Relaxed surfaces of Hg5SeS4 (P3m1)

Miller indices refer to the conventional cell with roughly a = 4.3 Å, c = 35.0 Å. A slab's termination, or an adsorbate's site, needn't be the most stable one. Unless it was free, the lattice is the bulk crystal's, which may come from another functional.

A (11-20) slab with H added as an adsorbate (HHg40S32Se8), relaxed in RPBE with the first 40 atoms held:
81
Lattice="7.5106 0 0 0 35.4536 0 0 0 20.6443" pbc="T T F"
Se 7.296 18.426 5.61
Se 7.307 25.66 5.607
S 2.622 0.847 5.783
S 7.391 4.336 5.783
S 2.622 7.828 5.784
S 7.392 11.329 5.789
S 2.619 14.851 5.796
S 2.578 22.06 5.81
S 2.578 29.275 5.8
S 7.4 32.803 5.786
Hg 2.017 17.244 6.246
Hg 2.035 3.204 6.319
Hg 0.468 6.694 6.319
Hg 2.031 10.185 6.318
Hg 0.491 13.684 6.31
Hg 0.434 20.859 6.285
Hg 2.021 24.462 6.264
Hg 0.411 28.094 6.299
Hg 2.032 31.641 6.332
Hg 0.471 35.161 6.321
Hg 3.755 -0.003 7.988
S 6.259 0.84 7.988
Hg 6.259 3.484 7.988
S 3.755 4.328 7.988
Hg 3.755 6.971 7.988
S 6.259 7.817 7.988
Hg 6.259 10.459 7.988
S 3.755 11.306 7.988
Hg 3.755 13.946 7.988
S 6.259 14.798 7.988
Hg 6.259 17.425 7.988
Se 3.755 18.455 7.988
Hg 3.755 21.206 7.988
S 6.259 22.058 7.988
Hg 6.259 24.689 7.988
Se 3.755 25.716 7.988
Hg 3.755 28.473 7.988
S 6.259 29.315 7.988
Hg 6.259 31.963 7.988
S 3.755 32.805 7.988
Hg 7.487 21.18 10.139
Se 0.174 25.793 10.118
Hg 7.483 0.105 10.229
S 2.521 0.859 10.168
Hg 2.523 3.559 10.224
S 7.495 4.35 10.163
Hg 7.5 7.036 10.221
S 2.522 7.844 10.165
Hg 2.513 10.521 10.221
S 7.49 11.341 10.168
Hg 7.488 14.013 10.229
S 2.543 14.808 10.198
Se 0.023 18.445 10.229
S 2.5 22.108 10.212
Hg 7.43 28.694 10.242
S 2.468 29.383 10.154
Hg 2.536 32.137 10.238
S 7.487 32.832 10.175
Hg 2.619 17.43 10.294
Hg 2.778 24.761 10.395
Hg 5.84 3.258 11.844
Hg 4.181 6.734 11.842
Hg 5.835 10.213 11.844
Hg 3.851 20.724 11.84
Hg 4.216 13.688 11.886
Hg 5.916 25.44 11.862
Hg 3.966 28.375 11.902
Hg 5.86 31.755 11.857
Hg 4.171 35.235 11.858
Hg 5.891 17.24 11.973
S 6.071 22.145 12.218
S 6.355 0.868 12.431
S 3.658 4.35 12.418
S 6.359 7.835 12.413
S 3.657 11.318 12.418
S 6.374 14.824 12.443
S 3.665 32.833 12.448
S 6.266 29.313 12.454
Se 3.607 18.328 12.723
Se 3.609 25.801 12.802
H 6.629 21.397 13.199
